Relaxed crystal structures

NbNi5 (F-43m), relaxed in r2SCAN:
{"group": "F-43m", "cell": {"a": 6.532}, "sites": [["Nb", "4a", 0, 0, 0], ["Ni", "4c", 0.25, 0.25, 0.25], ["Ni", "16e", 0.6243, 0.6243, 0.6243]]}

CeMnNi4 (F-43m), relaxed in r2SCAN:
{"group": "F-43m", "cell": {"a": 6.913}, "sites": [["Ce", "4a", 0, 0, 0], ["Mn", "4c", 0.25, 0.25, 0.25], ["Ni", "16e", 0.6236, 0.6236, 0.6236]]}

YMnNi4 (F-43m), relaxed in r2SCAN:
{"group": "F-43m", "cell": {"a": 6.887}, "sites": [["Y", "4a", 0, 0, 0], ["Mn", "4c", 0.25, 0.25, 0.25], ["Ni", "16e", 0.6237, 0.6237, 0.6237]]}

HfMnNi4 (F-43m), relaxed in r2SCAN:
{"group": "F-43m", "cell": {"a": 6.716}, "sites": [["Hf", "4a", 0, 0, 0], ["Mn", "4c", 0.25, 0.25, 0.25], ["Ni", "16e", 0.6243, 0.6243, 0.6243]]}

HfNi5 (F-43m), relaxed in OFR2:
{"group": "F-43m", "cell": {"a": 6.59}, "sites": [["Hf", "4a", 0, 0, 0], ["Ni", "4c", 0.25, 0.25, 0.25], ["Ni", "16e", 0.624, 0.624, 0.624]]}

ScNi4Ag (F-43m), relaxed in r2SCAN:
{"group": "F-43m", "cell": {"a": 6.771}, "sites": [["Sc", "4a", 0, 0, 0], ["Ag", "4c", 0.25, 0.25, 0.25], ["Ni", "16e", 0.6247, 0.6247, 0.6247]]}

CaMgNi4 (F-43m), relaxed in r2SCAN:
{"group": "F-43m", "cell": {"a": 6.946}, "sites": [["Ca", "4a", 0, 0, 0], ["Mg", "4c", 0.25, 0.25, 0.25], ["Ni", "16e", 0.6242, 0.6242, 0.6242]]}
